Relaxed structures: Fm-3m Ir(110) on R3m NiS(02-21)

6 cells of Ir(110) on 2 of NiS(02-21), with [1-1-1] along [01-1-4]; the film is strained by +3.5% and +0.9% in the plane and −0.8% along its normal. The learned potential PET-MAD placed the film on the substrate, for up to three pairs of terminations. DFT then relaxed up to 6 Å on each side of the interface, with the rest of the substrate held and the rest of the film rigid, and the same atoms of each slab alone.

The interface (Ir54Ni30S30), relaxed in r2SCAN+rVV10:
114
Lattice="4.0326 5.5605 0 -7.6673 5.5605 0 0 0 38.4" pbc="T T F"
S -6.003 7.853 7.624
S -0.153 7.853 7.624
S -1.131 3.739 8.182
S -3.757 5.646 8.18
S 2.093 5.646 8.18
S -2.948 9.299 8.182
Ni -0.29 1.724 8.25
Ni -5.935 5.819 8.256
Ni -0.085 5.819 8.256
Ni -2.107 7.285 8.25
Ni -3.213 3.634 9.073
Ni -5.03 9.194 9.073
S 0.628 0.867 10.05
S -1.189 6.428 10.05
Ni -1.188 4.256 10.392
Ni -3.251 5.751 10.393
Ni 2.599 5.751 10.393
Ni -3.006 9.817 10.392
S -2.283 2.242 10.735
S -4.824 4.086 10.733
S 1.025 4.086 10.733
S -4.1 7.802 10.735
Ni 1.528 2.106 11.657
Ni -0.289 7.667 11.657
S -2.257 4.954 12.389
S 3.593 4.954 12.389
Ni -2.29 2.785 12.916
Ni -4.309 4.249 12.916
Ni 1.541 4.249 12.916
Ni -4.108 8.345 12.916
S -0.084 2.598 13.22
S -5.172 6.287 13.22
S 0.678 6.287 13.22
S -1.902 8.158 13.22
Ni -7.216 6.177 14.119
Ni -1.379 6.16 14.091
S -3.355 3.45 14.905
S 2.468 3.479 14.979
Ni 0.43 2.738 15.434
Ni 0.636 6.814 15.399
Ni -5.17 6.857 15.362
Ni -1.366 8.312 15.381
S -0.432 4.742 15.724
S -6.255 4.802 15.698
S -2.982 6.779 15.689
S -1.152 1.126 15.77
Ni -2.498 4.766 16.404
Ni -4.25 10.231 16.615
S -0.334 7.432 17.392
S -6.215 7.474 17.633
Ni -0.352 5.238 17.841
Ni -6.13 5.275 17.844
Ni -2.48 6.814 17.838
Ni -0.602 1.248 17.936
S -3.931 5.166 18.115
Ni -2.944 3.208 18.275
S 1.819 5.258 18.262
S -3.064 8.933 18.371
Ni -5.127 8.901 18.94
S -0.945 3.401 18.976
Ir 0.539 2.001 20.154
Ir 0.619 4.941 20.213
Ir -3.24 7.621 20.246
Ir -3.176 10.411 20.214
Ir -3.354 4.874 20.262
Ir 0.563 7.594 20.313
Ir -1.418 3.444 21.484
Ir -5.253 6.209 21.499
Ir -1.348 6.239 21.513
Ir 2.564 6.24 21.523
Ir -1.269 9.026 21.547
Ir -5.17 8.998 21.56
Ir 0.523 2.067 22.826
Ir -3.304 4.835 22.864
Ir 0.589 4.827 22.852
Ir -3.257 7.625 22.864
Ir 0.651 7.622 22.877
Ir -3.192 10.407 22.854
Ir -1.402 3.459 24.213
Ir 2.5 3.458 24.224
Ir -5.243 6.23 24.216
Ir -1.335 6.231 24.218
Ir 2.563 6.238 24.229
Ir -1.275 9.017 24.236
Ir 0.513 2.062 25.548
Ir -3.321 4.842 25.548
Ir 0.579 4.842 25.548
Ir -3.255 7.623 25.548
Ir 0.645 7.623 25.548
Ir -3.188 10.403 25.548
Ir -1.404 3.452 26.861
Ir 2.496 3.452 26.861
Ir -5.237 6.232 26.861
Ir -1.338 6.232 26.861
Ir 2.562 6.232 26.861
Ir -1.271 9.013 26.861
Ir 0.515 2.063 28.224
Ir -3.318 4.843 28.224
Ir 0.582 4.843 28.224
Ir -3.252 7.623 28.224
Ir 0.648 7.623 28.224
Ir -3.186 10.404 28.224
Ir -1.4 3.452 29.627
Ir 2.5 3.452 29.627
Ir -5.234 6.233 29.627
Ir -1.334 6.233 29.627
Ir 2.566 6.233 29.627
Ir -1.267 9.013 29.627
Ir 0.517 2.064 30.783
Ir -3.316 4.845 30.783
Ir 0.584 4.845 30.783
Ir -3.25 7.625 30.783
Ir 0.65 7.625 30.783
Ir -3.184 10.405 30.783

The strained slab of Fm-3m Ir(110) alone (Ir54), relaxed in r2SCAN+rVV10:
54
Lattice="4.0326 5.5605 0 -7.6673 5.5605 0 0 0 24" pbc="T T F"
Ir 0.543 2.076 6.809
Ir -3.291 4.856 6.809
Ir 0.609 4.856 6.809
Ir -3.225 7.636 6.809
Ir 0.675 7.636 6.809
Ir -3.158 10.416 6.809
Ir -1.374 3.465 7.928
Ir -5.208 6.245 7.928
Ir -1.308 6.245 7.928
Ir 2.592 6.245 7.928
Ir -5.142 9.026 7.928
Ir -1.242 9.026 7.928
Ir 0.543 2.075 9.355
Ir -3.291 4.855 9.355
Ir 0.609 4.855 9.355
Ir -3.225 7.635 9.355
Ir 0.675 7.635 9.355
Ir -3.158 10.416 9.355
Ir -1.374 3.466 10.69
Ir -5.208 6.246 10.69
Ir -1.308 6.246 10.69
Ir 2.592 6.246 10.69
Ir -5.141 9.026 10.69
Ir -1.241 9.026 10.69
Ir 0.543 2.075 12.005
Ir -3.291 4.855 12.005
Ir 0.609 4.855 12.005
Ir -3.225 7.636 12.005
Ir 0.675 7.636 12.005
Ir -3.158 10.416 12.005
Ir -1.374 3.465 13.318
Ir -5.207 6.245 13.318
Ir -1.308 6.245 13.318
Ir 2.592 6.246 13.318
Ir -5.141 9.026 13.318
Ir -1.241 9.026 13.318
Ir 0.545 2.076 14.681
Ir -3.288 4.856 14.681
Ir 0.612 4.856 14.681
Ir -3.222 7.636 14.681
Ir 0.678 7.636 14.681
Ir -3.156 10.417 14.681
Ir -1.37 3.465 16.084
Ir -5.204 6.246 16.084
Ir -1.304 6.246 16.084
Ir 2.596 6.246 16.084
Ir -5.137 9.026 16.084
Ir -1.237 9.026 16.084
Ir 0.547 2.077 17.24
Ir -3.286 4.858 17.24
Ir 0.614 4.858 17.24
Ir -3.22 7.638 17.24
Ir 0.68 7.638 17.24
Ir -3.154 10.418 17.24
